Relaxed structures from a DFT study of B at the Σ11 (113)[1-10] symmetric tilt grain boundary in fcc Cu

They can include metastable forms and reference structures, such as a clean host or a free molecule. Learned potentials proposed many of the starting structures, and made any amorphous part.

A periodic cell (BCu176), relaxed in r2SCAN with the first 24 atoms held:
177
Lattice="5.0567 -8.3857 0 5.0567 8.3857 0 0 0 24.0057" pbc="T T T"
Cu 5.689 -6.271 0
Cu 1.896 -2.078 0
Cu 4.424 -2.078 0
Cu 6.953 -2.078 0
Cu 3.16 2.115 0
Cu 5.689 2.115 0
Cu 8.217 2.115 0
Cu 4.424 6.308 0
Cu 3.16 -3.997 1.195
Cu 5.689 -3.997 1.195
Cu 1.896 0.196 1.195
Cu 4.425 0.196 1.195
Cu 6.953 0.196 1.195
Cu 9.481 0.196 1.195
Cu 3.16 4.389 1.195
Cu 5.689 4.389 1.195
Cu 3.16 -3.997 22.811
Cu 5.689 -3.997 22.811
Cu 1.896 0.196 22.811
Cu 4.425 0.196 22.811
Cu 6.953 0.196 22.811
Cu 9.481 0.196 22.811
Cu 3.16 4.389 22.811
Cu 5.689 4.389 22.811
Cu 4.402 -5.91 2.199
Cu 3.139 -1.718 2.198
Cu 5.667 -1.717 2.199
Cu 8.192 -1.718 2.196
Cu 1.873 2.477 2.203
Cu 4.401 2.476 2.2
Cu 6.929 2.475 2.196
Cu 5.664 6.667 2.196
Cu 4.392 -3.614 3.321
Cu 6.918 -3.612 3.325
Cu 0.598 0.577 3.316
Cu 3.13 0.582 3.319
Cu 5.656 0.58 3.32
Cu 8.178 0.577 3.311
Cu 4.386 4.771 3.32
Cu 6.915 4.77 3.316
Cu 5.64 -5.518 4.369
Cu 1.847 -1.33 4.354
Cu 4.379 -1.324 4.362
Cu 6.904 -1.326 4.369
Cu 3.11 2.87 4.373
Cu 5.634 2.867 4.363
Cu 8.162 2.866 4.358
Cu 4.369 7.054 4.357
Cu 3.093 -3.223 5.449
Cu 1.837 0.97 5.443
Cu 9.406 0.966 5.429
Cu 5.626 -3.216 5.464
Cu 8.152 -3.219 5.471
Cu 4.369 0.976 5.46
Cu 6.887 0.969 5.457
Cu 5.618 5.159 5.453
Cu 4.338 -5.121 6.507
Cu 6.873 -5.113 6.535
Cu 3.084 -0.936 6.502
Cu 5.615 -0.926 6.526
Cu 8.143 -0.928 6.522
Cu 4.337 3.271 6.539
Cu 6.863 3.256 6.508
Cu 5.605 7.44 6.494
Cu 5.571 -7.041 7.535
Cu 1.794 -2.85 7.593
Cu 4.323 -2.822 7.595
Cu 6.867 -2.821 7.624
Cu 3.077 1.365 7.576
Cu 5.605 1.373 7.624
Cu 8.127 1.368 7.596
Cu 4.327 5.552 7.63
Cu 3.033 -4.739 8.647
Cu 1.79 -0.604 8.624
Cu 5.543 -4.726 8.664
Cu 4.306 -0.506 8.657
Cu 6.862 -0.52 8.671
Cu 9.389 -0.541 8.662
Cu 5.576 3.647 8.675
Cu 3.015 3.651 8.743
Cu 1.696 1.602 9.613
Cu 5.537 -2.348 9.715
Cu 4.316 -6.646 9.76
Cu 3.052 -2.443 9.764
Cu 8.122 -2.412 9.809
Cu 4.336 1.743 9.819
Cu 6.879 1.747 9.786
Cu 5.601 5.929 9.792
B 2.767 2.812 10.693
Cu 4.173 -4.367 10.796
Cu 0.477 -0.208 10.812
Cu 3.004 -0.202 10.831
Cu 5.562 -0.156 10.831
Cu 8.095 -0.158 10.819
Cu 6.794 4.009 10.814
Cu 6.554 -4.109 10.88
Cu 4.313 4.068 10.883
Cu 5.94 -6.322 11.936
Cu 1.937 -2.158 12.008
Cu 4.484 -2.157 11.984
Cu 7.005 -2.028 12.05
Cu 8.382 2.037 12.021
Cu 4.47 6.27 12.037
Cu 5.891 2.045 12.059
Cu 3.477 1.867 12.235
Cu 4.7 -4.424 13.141
Cu 7.251 -4.436 13.147
Cu 3.318 -0.314 13.248
Cu 0.809 -0.203 13.187
Cu 5.816 -0.195 13.224
Cu 8.378 -0.202 13.207
Cu 4.705 3.967 13.239
Cu 7.213 3.967 13.179
Cu 4.603 -6.678 14.186
Cu 3.322 -2.536 14.227
Cu 5.84 -2.503 14.209
Cu 8.365 -2.494 14.224
Cu 7.122 1.702 14.237
Cu 5.849 5.901 14.223
Cu 2.058 1.679 14.253
Cu 4.613 1.678 14.333
Cu 3.346 -4.793 15.323
Cu 5.867 -4.781 15.305
Cu 7.085 -0.591 15.337
Cu 9.618 -0.583 15.329
Cu 3.327 3.604 15.336
Cu 2.027 -0.602 15.355
Cu 4.562 -0.615 15.369
Cu 5.878 3.606 15.355
Cu 5.807 -7.061 16.387
Cu 2.036 -2.875 16.393
Cu 4.561 -2.884 16.392
Cu 7.082 -2.872 16.384
Cu 3.279 1.313 16.417
Cu 5.83 1.313 16.429
Cu 8.349 1.32 16.383
Cu 4.559 5.518 16.383
Cu 4.544 -5.161 17.478
Cu 0.734 -0.968 17.486
Cu 3.265 -0.975 17.498
Cu 5.798 -0.976 17.497
Cu 8.323 -0.97 17.48
Cu 2.007 3.226 17.477
Cu 4.54 3.224 17.482
Cu 7.08 3.223 17.489
Cu 4.508 -7.444 18.54
Cu 3.254 -3.254 18.547
Cu 5.781 -3.255 18.544
Cu 1.976 0.94 18.547
Cu 3.251 5.133 18.536
Cu 5.78 5.133 18.538
Cu 4.51 0.937 18.554
Cu 7.047 0.937 18.554
Cu 5.758 -5.542 19.637
Cu 1.961 -1.351 19.642
Cu 4.493 -1.352 19.646
Cu 7.023 -1.351 19.644
Cu 3.229 2.844 19.635
Cu 5.759 2.843 19.637
Cu 8.29 2.845 19.641
Cu 4.491 7.036 19.638
Cu 4.472 -3.631 20.686
Cu 7.001 -3.631 20.683
Cu 0.674 0.564 20.684
Cu 3.203 0.563 20.685
Cu 5.734 0.563 20.687
Cu 8.264 0.564 20.688
Cu 4.471 4.756 20.68
Cu 6.999 4.755 20.683
Cu 4.454 -5.916 21.807
Cu 3.188 -1.725 21.808
Cu 5.718 -1.725 21.809
Cu 8.246 -1.725 21.807
Cu 1.925 2.469 21.805
Cu 4.452 2.47 21.805
Cu 6.981 2.47 21.806
Cu 5.716 6.662 21.807

A periodic cell (BCu175), relaxed in r2SCAN with the first 24 atoms held:
176
Lattice="5.0567 -8.3857 0 5.0567 8.3857 0 0 0 24.0057" pbc="T T T"
Cu 5.689 -6.271 0
Cu 1.896 -2.078 0
Cu 4.424 -2.078 0
Cu 6.953 -2.078 0
Cu 3.16 2.115 0
Cu 5.689 2.115 0
Cu 8.217 2.115 0
Cu 4.424 6.308 0
Cu 3.16 -3.997 1.195
Cu 5.689 -3.997 1.195
Cu 1.896 0.196 1.195
Cu 4.425 0.196 1.195
Cu 6.953 0.196 1.195
Cu 9.481 0.196 1.195
Cu 3.16 4.389 1.195
Cu 5.689 4.389 1.195
Cu 3.16 -3.997 22.811
Cu 5.689 -3.997 22.811
Cu 1.896 0.196 22.811
Cu 4.425 0.196 22.811
Cu 6.953 0.196 22.811
Cu 9.481 0.196 22.811
Cu 3.16 4.389 22.811
Cu 5.689 4.389 22.811
Cu 4.425 -5.913 2.207
Cu 3.163 -1.719 2.203
Cu 5.691 -1.718 2.206
Cu 8.22 -1.719 2.207
Cu 1.899 2.473 2.204
Cu 4.431 2.473 2.206
Cu 6.956 2.474 2.209
Cu 5.691 6.666 2.204
Cu 4.426 -3.621 3.328
Cu 6.958 -3.621 3.327
Cu 0.638 0.573 3.33
Cu 3.166 0.573 3.329
Cu 5.694 0.576 3.335
Cu 8.223 0.575 3.335
Cu 4.434 4.765 3.326
Cu 6.959 4.766 3.329
Cu 5.695 -5.531 4.374
Cu 1.906 -1.337 4.376
Cu 4.43 -1.336 4.377
Cu 6.962 -1.336 4.378
Cu 3.172 2.854 4.372
Cu 5.7 2.859 4.389
Cu 8.223 2.86 4.391
Cu 4.439 7.05 4.376
Cu 3.167 -3.236 5.482
Cu 5.693 -3.239 5.464
Cu 1.909 0.956 5.48
Cu 4.429 0.961 5.483
Cu 6.965 0.965 5.484
Cu 9.5 0.962 5.484
Cu 3.181 5.147 5.463
Cu 5.707 5.15 5.48
Cu 6.968 -5.146 6.517
Cu 0.655 -0.948 6.541
Cu 3.169 -0.948 6.541
Cu 5.696 -0.942 6.526
Cu 8.241 -0.941 6.526
Cu 4.437 3.242 6.549
Cu 4.442 -5.142 6.551
Cu 6.967 3.251 6.571
Cu 4.435 -2.853 7.628
Cu 6.971 -2.826 7.574
Cu 5.7 1.346 7.639
Cu 8.24 1.347 7.639
Cu 4.45 5.531 7.624
Cu 5.718 -7.037 7.66
Cu 1.914 -2.856 7.662
Cu 3.167 1.347 7.659
Cu 3.208 -4.764 8.735
Cu 5.74 -4.74 8.676
Cu 1.916 -0.563 8.699
Cu 4.44 -0.585 8.677
Cu 6.972 -0.56 8.666
Cu 9.505 -0.584 8.678
Cu 3.146 3.643 8.673
Cu 5.679 3.621 8.733
Cu 4.447 -6.682 9.806
Cu 3.204 -2.514 9.83
Cu 5.735 -2.479 9.776
Cu 8.213 -2.479 9.771
Cu 4.445 1.703 9.806
Cu 6.974 1.72 9.801
Cu 5.688 5.872 9.827
Cu 1.916 1.869 9.912
B 6.973 -4.19 10.474
Cu 0.664 -0.22 10.803
Cu 3.172 -0.219 10.803
Cu 5.705 -0.203 10.799
Cu 8.242 -0.205 10.797
Cu 6.97 3.984 10.833
Cu 4.764 -4.431 10.862
Cu 4.12 3.958 10.863
Cu 6.982 -2.128 11.925
Cu 5.681 -6.444 12.048
Cu 1.925 -2.15 12.011
Cu 4.444 -2.137 12.009
Cu 3.222 1.941 12.048
Cu 5.718 2.073 11.992
Cu 8.243 2.074 11.992
Cu 4.462 6.247 12.005
Cu 6.98 -4.42 12.725
Cu 4.426 -4.437 13.207
Cu 0.665 -0.252 13.21
Cu 3.187 -0.252 13.21
Cu 5.725 -0.237 13.185
Cu 8.243 -0.237 13.184
Cu 4.483 3.948 13.204
Cu 6.984 3.963 13.215
Cu 4.441 -6.712 14.216
Cu 3.191 -2.512 14.214
Cu 5.74 -2.538 14.156
Cu 8.221 -2.539 14.153
Cu 1.923 1.712 14.181
Cu 4.464 1.672 14.213
Cu 6.981 1.681 14.202
Cu 5.711 5.873 14.212
Cu 3.186 -4.803 15.339
Cu 5.739 -4.79 15.259
Cu 1.921 -0.6 15.332
Cu 4.46 -0.617 15.323
Cu 6.978 -0.618 15.316
Cu 9.496 -0.615 15.323
Cu 3.16 3.596 15.254
Cu 5.712 3.583 15.337
Cu 5.71 -7.071 16.36
Cu 1.917 -2.885 16.375
Cu 4.46 -2.891 16.359
Cu 6.975 -2.887 16.356
Cu 3.181 1.315 16.358
Cu 5.712 1.301 16.375
Cu 8.235 1.301 16.376
Cu 4.431 5.496 16.358
Cu 6.971 -5.167 17.443
Cu 4.452 -5.173 17.455
Cu 0.646 -0.98 17.467
Cu 3.182 -0.981 17.466
Cu 5.709 -0.985 17.471
Cu 8.232 -0.983 17.471
Cu 4.431 3.215 17.453
Cu 6.97 3.209 17.477
Cu 3.178 -3.263 18.523
Cu 5.705 -3.263 18.526
Cu 1.91 0.934 18.518
Cu 4.436 0.932 18.525
Cu 6.966 0.929 18.532
Cu 9.496 0.932 18.525
Cu 3.172 5.124 18.526
Cu 5.698 5.124 18.523
Cu 5.701 -5.548 19.619
Cu 1.906 -1.356 19.623
Cu 4.434 -1.357 19.628
Cu 6.963 -1.357 19.631
Cu 3.167 2.838 19.619
Cu 5.693 2.837 19.624
Cu 8.231 2.837 19.624
Cu 4.435 7.029 19.628
Cu 4.431 -3.634 20.675
Cu 6.959 -3.634 20.676
Cu 0.639 0.56 20.672
Cu 3.165 0.56 20.673
Cu 5.693 0.559 20.676
Cu 8.223 0.559 20.676
Cu 4.43 4.752 20.676
Cu 6.959 4.752 20.672
Cu 4.428 -5.918 21.799
Cu 3.163 -1.725 21.799
Cu 5.691 -1.726 21.801
Cu 8.22 -1.726 21.801
Cu 1.898 2.468 21.798
Cu 4.425 2.468 21.799
Cu 6.955 2.468 21.797
Cu 5.692 6.661 21.799

A periodic cell (BCu176), relaxed in r2SCAN with the first 24 atoms held:
177
Lattice="5.0567 -8.3857 0 5.0567 8.3857 0 0 0 24.0057" pbc="T T T"
Cu 5.689 -6.271 0
Cu 1.896 -2.078 0
Cu 4.424 -2.078 0
Cu 6.953 -2.078 0
Cu 3.16 2.115 0
Cu 5.689 2.115 0
Cu 8.217 2.115 0
Cu 4.424 6.308 0
Cu 3.16 -3.997 1.195
Cu 5.689 -3.997 1.195
Cu 1.896 0.196 1.195
Cu 4.425 0.196 1.195
Cu 6.953 0.196 1.195
Cu 9.481 0.196 1.195
Cu 3.16 4.389 1.195
Cu 5.689 4.389 1.195
Cu 3.16 -3.997 22.811
Cu 5.689 -3.997 22.811
Cu 1.896 0.196 22.811
Cu 4.425 0.196 22.811
Cu 6.953 0.196 22.811
Cu 9.481 0.196 22.811
Cu 3.16 4.389 22.811
Cu 5.689 4.389 22.811
Cu 4.427 -5.911 2.198
Cu 3.165 -1.717 2.197
Cu 5.691 -1.718 2.197
Cu 8.217 -1.718 2.198
Cu 1.899 2.474 2.198
Cu 4.428 2.474 2.194
Cu 6.955 2.474 2.195
Cu 5.691 6.667 2.197
Cu 4.43 -3.614 3.323
Cu 6.955 -3.615 3.323
Cu 0.636 0.578 3.318
Cu 3.166 0.577 3.318
Cu 5.693 0.576 3.313
Cu 8.221 0.577 3.32
Cu 4.427 4.77 3.317
Cu 6.959 4.771 3.317
Cu 5.696 -5.521 4.361
Cu 1.905 -1.328 4.357
Cu 4.435 -1.331 4.364
Cu 6.957 -1.332 4.365
Cu 3.168 2.863 4.357
Cu 5.696 2.864 4.356
Cu 8.224 2.864 4.359
Cu 4.431 7.057 4.358
Cu 4.437 0.966 5.447
Cu 6.958 0.966 5.447
Cu 3.168 -3.223 5.457
Cu 5.697 -3.225 5.471
Cu 1.905 0.968 5.455
Cu 9.491 0.969 5.456
Cu 3.172 5.162 5.455
Cu 5.699 5.16 5.45
Cu 4.43 -5.125 6.51
Cu 6.97 -5.127 6.508
Cu 0.644 -0.941 6.507
Cu 3.174 -0.937 6.508
Cu 5.701 -0.928 6.522
Cu 8.228 -0.935 6.509
Cu 4.436 3.254 6.504
Cu 6.963 3.254 6.506
Cu 5.702 -7.032 7.599
Cu 1.908 -2.843 7.6
Cu 4.431 -2.819 7.615
Cu 6.973 -2.821 7.614
Cu 3.191 1.347 7.589
Cu 5.701 1.358 7.603
Cu 8.211 1.351 7.591
Cu 4.44 5.543 7.6
Cu 5.703 -4.711 8.63
Cu 1.912 -0.572 8.646
Cu 9.497 -0.57 8.648
Cu 5.702 3.633 8.646
Cu 3.155 -4.744 8.662
Cu 4.44 -0.549 8.672
Cu 6.966 -0.548 8.672
Cu 3.192 3.637 8.655
Cu 4.344 -6.733 9.75
Cu 1.999 1.648 9.75
Cu 3.147 -2.434 9.773
Cu 5.705 -2.447 9.813
Cu 8.263 -2.437 9.774
Cu 4.463 1.721 9.79
Cu 6.941 1.725 9.791
Cu 5.705 5.921 9.774
B 5.7 -5.517 10.446
Cu 0.644 -0.221 10.816
Cu 3.195 -0.211 10.822
Cu 5.703 -0.191 10.823
Cu 8.21 -0.211 10.821
Cu 4.488 3.992 10.797
Cu 6.918 3.996 10.801
Cu 4.282 -4.263 10.881
Cu 7.126 -4.274 10.874
Cu 1.926 -2.138 12.003
Cu 4.447 -2.075 12.044
Cu 6.976 -2.082 12.039
Cu 3.2 2.066 12.021
Cu 5.715 2.067 12.017
Cu 8.231 2.068 12.02
Cu 4.445 6.245 12.002
Cu 5.715 -6.413 12.174
Cu 0.662 -0.259 13.235
Cu 3.173 -0.195 13.216
Cu 5.718 -0.19 13.217
Cu 8.264 -0.196 13.214
Cu 4.445 3.985 13.196
Cu 6.989 3.985 13.198
Cu 4.458 -4.402 13.253
Cu 6.978 -4.403 13.25
Cu 3.181 -2.48 14.224
Cu 5.715 -2.473 14.232
Cu 8.247 -2.48 14.221
Cu 4.45 1.714 14.223
Cu 6.982 1.715 14.223
Cu 5.714 5.881 14.224
Cu 4.445 -6.693 14.273
Cu 1.93 1.693 14.274
Cu 4.446 -0.576 15.344
Cu 6.98 -0.575 15.343
Cu 5.713 3.61 15.337
Cu 3.178 -4.775 15.352
Cu 5.714 -4.777 15.365
Cu 1.921 -0.594 15.36
Cu 9.505 -0.592 15.361
Cu 3.193 3.612 15.351
Cu 5.709 -7.064 16.416
Cu 1.915 -2.868 16.394
Cu 4.443 -2.862 16.39
Cu 6.977 -2.86 16.39
Cu 3.187 1.328 16.406
Cu 5.71 1.331 16.389
Cu 8.232 1.327 16.407
Cu 4.447 5.52 16.394
Cu 4.44 -5.156 17.493
Cu 6.973 -5.155 17.493
Cu 0.649 -0.967 17.498
Cu 3.179 -0.965 17.494
Cu 5.706 -0.962 17.485
Cu 8.232 -0.964 17.495
Cu 4.445 3.232 17.491
Cu 6.967 3.231 17.491
Cu 3.173 -3.248 18.544
Cu 5.702 -3.246 18.541
Cu 4.441 0.945 18.547
Cu 6.962 0.946 18.548
Cu 3.174 5.139 18.545
Cu 5.702 5.139 18.548
Cu 1.911 0.945 18.553
Cu 9.492 0.943 18.553
Cu 5.699 -5.538 19.643
Cu 1.907 -1.347 19.646
Cu 4.435 -1.346 19.643
Cu 6.96 -1.345 19.643
Cu 3.171 2.847 19.642
Cu 5.698 2.848 19.644
Cu 8.226 2.847 19.642
Cu 4.433 7.038 19.646
Cu 4.431 -3.627 20.683
Cu 6.958 -3.626 20.683
Cu 0.637 0.565 20.688
Cu 3.167 0.567 20.687
Cu 5.694 0.567 20.688
Cu 8.221 0.567 20.687
Cu 4.43 4.759 20.687
Cu 6.96 4.758 20.686
Cu 4.427 -5.915 21.808
Cu 3.162 -1.723 21.809
Cu 5.691 -1.724 21.807
Cu 8.219 -1.723 21.809
Cu 1.899 2.471 21.808
Cu 4.427 2.471 21.809
Cu 6.956 2.471 21.808
Cu 5.691 6.662 21.809

A periodic cell (BCu176), relaxed in r2SCAN with the first 24 atoms held:
177
Lattice="5.0567 -8.3857 0 5.0567 8.3857 0 0 0 24.0057" pbc="T T T"
Cu 5.689 -6.271 0
Cu 1.896 -2.078 0
Cu 4.424 -2.078 0
Cu 6.953 -2.078 0
Cu 3.16 2.115 0
Cu 5.689 2.115 0
Cu 8.217 2.115 0
Cu 4.424 6.308 0
Cu 3.16 -3.997 1.195
Cu 5.689 -3.997 1.195
Cu 1.896 0.196 1.195
Cu 4.425 0.196 1.195
Cu 6.953 0.196 1.195
Cu 9.481 0.196 1.195
Cu 3.16 4.389 1.195
Cu 5.689 4.389 1.195
Cu 3.16 -3.997 22.811
Cu 5.689 -3.997 22.811
Cu 1.896 0.196 22.811
Cu 4.425 0.196 22.811
Cu 6.953 0.196 22.811
Cu 9.481 0.196 22.811
Cu 3.16 4.389 22.811
Cu 5.689 4.389 22.811
Cu 4.428 -5.909 2.203
Cu 3.165 -1.719 2.195
Cu 5.692 -1.719 2.193
Cu 8.218 -1.72 2.197
Cu 1.899 2.477 2.203
Cu 4.427 2.475 2.193
Cu 6.956 2.476 2.193
Cu 5.692 6.668 2.193
Cu 4.433 -3.616 3.323
Cu 6.955 -3.617 3.325
Cu 0.637 0.579 3.312
Cu 3.172 0.578 3.309
Cu 5.694 0.582 3.318
Cu 8.216 0.579 3.312
Cu 4.43 4.772 3.315
Cu 6.959 4.772 3.314
Cu 5.697 -5.521 4.378
Cu 1.903 -1.329 4.354
Cu 4.436 -1.328 4.353
Cu 6.957 -1.326 4.355
Cu 3.178 2.868 4.358
Cu 5.698 2.865 4.357
Cu 8.218 2.868 4.358
Cu 4.433 7.058 4.356
Cu 3.167 -3.221 5.45
Cu 1.927 0.967 5.426
Cu 9.471 0.968 5.429
Cu 5.699 -3.209 5.468
Cu 4.437 0.967 5.459
Cu 6.959 0.967 5.46
Cu 3.175 5.168 5.452
Cu 5.699 5.154 5.452
Cu 4.418 -5.095 6.508
Cu 6.985 -5.097 6.507
Cu 0.644 -0.944 6.501
Cu 3.189 -0.949 6.496
Cu 5.7 -0.934 6.516
Cu 8.213 -0.944 6.5
Cu 4.44 3.244 6.516
Cu 6.963 3.242 6.515
Cu 5.702 -6.961 7.469
Cu 1.911 -2.878 7.598
Cu 4.435 -2.833 7.632
Cu 6.968 -2.83 7.633
Cu 5.701 1.349 7.62
Cu 3.177 1.352 7.621
Cu 8.225 1.356 7.625
Cu 4.44 5.515 7.603
Cu 1.991 -0.665 8.634
Cu 9.41 -0.654 8.64
Cu 3.162 -4.741 8.676
Cu 5.704 -4.742 8.686
Cu 4.458 -0.566 8.675
Cu 6.944 -0.562 8.677
Cu 3.189 3.645 8.674
Cu 5.704 3.617 8.672
B 0.651 0.62 9.226
Cu 3.185 -2.489 9.818
Cu 5.703 -2.463 9.815
Cu 8.222 -2.487 9.818
Cu 4.47 1.714 9.81
Cu 6.942 1.718 9.812
Cu 5.703 5.873 9.808
Cu 4.337 -6.563 9.886
Cu 2.023 1.82 9.883
Cu 3.188 -0.209 10.825
Cu 5.7 -0.204 10.831
Cu 8.212 -0.206 10.831
Cu 4.435 3.971 10.825
Cu 6.97 3.973 10.826
Cu 4.436 -4.347 10.856
Cu 6.963 -4.35 10.852
Cu 0.641 -0.285 10.944
Cu 1.929 -2.155 12.04
Cu 4.449 -2.108 12.035
Cu 6.976 -2.108 12.036
Cu 5.715 2.062 12.034
Cu 4.438 6.228 12.043
Cu 5.713 -6.308 12.054
Cu 3.206 2.077 12.057
Cu 8.222 2.082 12.062
Cu 4.452 -4.393 13.233
Cu 6.985 -4.394 13.232
Cu 3.182 -0.203 13.219
Cu 5.721 -0.2 13.222
Cu 8.259 -0.203 13.222
Cu 4.459 3.982 13.228
Cu 6.977 3.985 13.229
Cu 0.664 -0.222 13.284
Cu 4.452 -6.673 14.24
Cu 3.186 -2.482 14.235
Cu 5.715 -2.478 14.233
Cu 8.243 -2.481 14.237
Cu 1.925 1.713 14.239
Cu 4.453 1.708 14.241
Cu 6.978 1.709 14.241
Cu 5.714 5.896 14.248
Cu 3.183 -4.772 15.356
Cu 5.714 -4.769 15.356
Cu 1.93 -0.581 15.372
Cu 4.449 -0.578 15.351
Cu 6.978 -0.579 15.352
Cu 9.498 -0.581 15.373
Cu 3.187 3.615 15.357
Cu 5.712 3.612 15.36
Cu 5.709 -7.055 16.399
Cu 1.917 -2.862 16.403
Cu 4.445 -2.86 16.398
Cu 6.972 -2.86 16.399
Cu 3.183 1.335 16.402
Cu 5.71 1.331 16.403
Cu 8.236 1.335 16.401
Cu 4.444 5.525 16.404
Cu 4.442 -5.153 17.494
Cu 6.969 -5.152 17.495
Cu 0.649 -0.962 17.502
Cu 3.181 -0.96 17.5
Cu 5.705 -0.96 17.494
Cu 8.23 -0.96 17.5
Cu 4.443 3.234 17.499
Cu 6.97 3.233 17.498
Cu 3.174 -3.245 18.549
Cu 5.701 -3.244 18.549
Cu 1.91 0.949 18.549
Cu 6.966 0.949 18.549
Cu 9.495 0.948 18.549
Cu 3.172 5.141 18.549
Cu 4.438 0.95 18.55
Cu 5.702 5.141 18.552
Cu 5.699 -5.536 19.645
Cu 1.907 -1.344 19.648
Cu 4.435 -1.343 19.648
Cu 6.961 -1.343 19.647
Cu 3.17 2.85 19.646
Cu 5.699 2.848 19.648
Cu 8.228 2.849 19.645
Cu 4.432 7.041 19.647
Cu 4.43 -3.625 20.687
Cu 6.958 -3.625 20.687
Cu 0.637 0.568 20.687
Cu 3.166 0.569 20.689
Cu 5.695 0.568 20.686
Cu 8.223 0.568 20.688
Cu 4.43 4.76 20.688
Cu 6.96 4.76 20.688
Cu 4.428 -5.915 21.808
Cu 3.162 -1.722 21.809
Cu 5.691 -1.722 21.811
Cu 8.219 -1.722 21.809
Cu 1.899 2.471 21.809
Cu 4.427 2.471 21.81
Cu 6.956 2.471 21.81
Cu 5.691 6.664 21.809
